Relaxed crystal structures

Rb2CuRhCl6 (P-3m1), relaxed in r2SCAN+rVV10:
{"group": "P-3m1", "cell": {"a": 6.879, "c": 5.882}, "sites": [["Rb", "2d", "1/3", "2/3", 0.2566], ["Cu", "1a", 0, 0, 0], ["Rh", "1b", 0, 0, 0.5], ["Cl", "6i", 0.1621, 0.8379, 0.7339]]}

Rb2CuAuCl6 (I4/mmm), relaxed in r2SCAN+rVV10:
{"group": "I4/mmm", "cell": {"a": 6.99, "c": 10.471}, "sites": [["Rb", "4d", 0, 0.5, 0.25], ["Au", "2a", 0, 0, 0], ["Cu", "2b", 0, 0, 0.5], ["Cl", "8h", 0.2388, 0.2388, 0], ["Cl", "4e", 0, 0, 0.2906]]}

Rb2AuICl6 (Cmmm), relaxed in r2SCAN+rVV10:
{"group": "Cmmm", "cell": {"a": 15.21, "b": 10.126, "c": 4.374}, "sites": [["Rb", "4f", 0.25, 0.25, 0.5], ["Au", "2a", 0, 0, 0], ["I", "2b", 0.5, 0, 0], ["Cl", "8p", 0.1055, 0.1608, 0], ["Cl", "4g", 0.3291, 0, 0]]}

CsRb2I6Br (C2/m), relaxed in r2SCAN+rVV10:
{"group": "C2/m", "cell": {"a": 11.172, "b": 5.458, "c": 14.637, "beta": 96.98}, "sites": [["Cs", "2a", 0, 0, 0], ["Br", "2d", 0, 0.5, 0.5], ["Rb", "4i", 0.1363, 0, 0.4073], ["I", "4i", 0.3295, 0, 0.105], ["I", "4i", 0.5679, 0, 0.2126], ["I", "4i", 0.8061, 0, 0.3227]]}

CsRb2I6Br (Cm), relaxed in r2SCAN+rVV10:
{"group": "Cm", "cell": {"a": 6.378, "b": 6.456, "c": 21.279, "beta": 92.4}, "sites": [["Rb", "2a", 0, 0, 0], ["I", "2a", 0.4975, 0, 0.088], ["I", "2a", 0.2546, 0, 0.2016], ["I", "2a", 0.0157, 0, 0.3159], ["Rb", "2a", 0.5163, 0, 0.4019], ["Br", "2a", 0.9885, 0, 0.4956], ["Cs", "2a", 0.495, 0, 0.5916], ["I", "2a", 1.006, 0, 0.6889], ["I", "2a", 0.7523, 0, 0.8002], ["I", "2a", 0.5028, 0, 0.9121]]}

CsRb2I6Br (Cm), relaxed in r2SCAN+rVV10:
{"group": "Cm", "cell": {"a": 10.842, "b": 5.653, "c": 14.366, "beta": 94.74}, "sites": [["Rb", "2a", 0, 0, 0], ["I", "2a", 0.3387, 0, 0.0949], ["I", "2a", 0.5777, 0, 0.2046], ["I", "2a", 0.8202, 0, 0.3123], ["Rb", "2a", 0.1531, 0, 0.4011], ["Br", "2a", 0.5106, 0, 0.4945], ["Cs", "2a", 0.8495, 0, 0.5923], ["I", "2a", 0.18, 0, 0.6933], ["I", "2a", 0.4231, 0, 0.7979], ["I", "2a", 0.663, 0, 0.908]]}

Rb2I6BrCl (P1), relaxed in r2SCAN+rVV10:
{"group": "P1", "cell": {"a": 10.293, "b": 8.533, "c": 5.278, "alpha": 65.23, "beta": 86.35, "gamma": 97.35}, "sites": [["Br", "1a", 0.1524, 0.1587, 0.6652], ["Cl", "1a", 0.8452, 0.9067, 0.2593], ["Rb", "1a", 0.813, 0.1465, 0.5903], ["Rb", "1a", 0.1691, 0.8889, 0.3538], ["I", "1a", 0.4223, 0.2638, 0.7945], ["I", "1a", 0.5883, 0.7899, 0.1641], ["I", "1a", 0.6545, 0.3927, -0.0722], ["I", "1a", 0.3532, 0.6683, 1.0258], ["I", "1a", 0.0536, 0.4094, 0.8733], ["I", "1a", 0.9449, 0.6332, 0.0581]]}

Rb2I6BrCl (P-1), relaxed in r2SCAN+rVV10:
{"group": "P-1", "cell": {"a": 11.267, "b": 4.675, "c": 8.923, "alpha": 112.02, "beta": 90.77, "gamma": 78.55}, "sites": [["Br", "1a", 0, 0, 0], ["Cl", "1d", 0.5, 0, 0], ["Rb", "2i", 0.2343, 0.4069, 0.0155], ["I", "2i", 0.2794, 0.2475, 0.4632], ["I", "2i", 0.4002, 0.6003, 0.712], ["I", "2i", -0.0014, -0.0092, 0.343]]}

Rb2AtI6Br (P1), relaxed in r2SCAN+rVV10:
{"group": "P1", "cell": {"a": 10.456, "b": 8.888, "c": 5.353, "alpha": 64.94, "beta": 84.99, "gamma": 97}, "sites": [["Br", "1a", 0.158, 0.135, 0.198], ["I", "1a", 0.8382, 0.8859, 0.8199], ["Rb", "1a", 0.8226, 0.1895, 0.1046], ["Rb", "1a", 0.1994, 0.8755, 0.8882], ["At", "1a", 0.4088, 0.2562, 0.3103], ["I", "1a", 0.5693, 0.7779, 0.6665], ["I", "1a", 0.6461, 0.3786, 0.4619], ["I", "1a", 0.3435, 0.6433, 0.5387], ["I", "1a", 0.0519, 0.4245, 0.4186], ["I", "1a", 0.9474, 0.6454, 0.6071]]}

Rb2I6BrCl (P1), relaxed in r2SCAN+rVV10:
{"group": "P1", "cell": {"a": 11.393, "b": 9.337, "c": 4.784, "alpha": 102.46, "beta": 78.45, "gamma": 112.81}, "sites": [["Br", "1a", 0.1599, 0.0401, 0.2676], ["Cl", "1a", 0.8345, 0.9106, 0.7008], ["Rb", "1a", 0.9167, 0.1652, 0.2587], ["Rb", "1a", 0.0489, 0.7603, 0.7132], ["I", "1a", 0.3922, 0.0038, 0.4434], ["I", "1a", 0.5903, 0.9404, 0.5756], ["I", "1a", 0.1964, 0.3434, 0.6896], ["I", "1a", 0.7758, 0.6063, 0.2957], ["I", "1a", 0.2584, 0.6353, 0.0467], ["I", "1a", 0.7124, 0.3119, 0.9504]]}

Rb2At6IBr (P1), relaxed in r2SCAN+rVV10:
{"group": "P1", "cell": {"a": 10.707, "b": 9.033, "c": 5.373, "alpha": 65.71, "beta": 84.78, "gamma": 97.7}, "sites": [["Br", "1a", 0.155, 0.14, 0.2], ["I", "1a", 0.841, 0.8989, 0.8098], ["Rb", "1a", 0.8171, 0.1844, 0.1079], ["Rb", "1a", 0.195, 0.892, 0.876], ["At", "1a", 0.414, 0.2642, 0.3028], ["At", "1a", 0.5667, 0.7905, 0.6705], ["At", "1a", 0.6491, 0.4025, 0.4463], ["At", "1a", 0.3331, 0.643, 0.5385], ["At", "1a", 0.0557, 0.4139, 0.405], ["At", "1a", 0.9417, 0.6422, 0.5958]]}
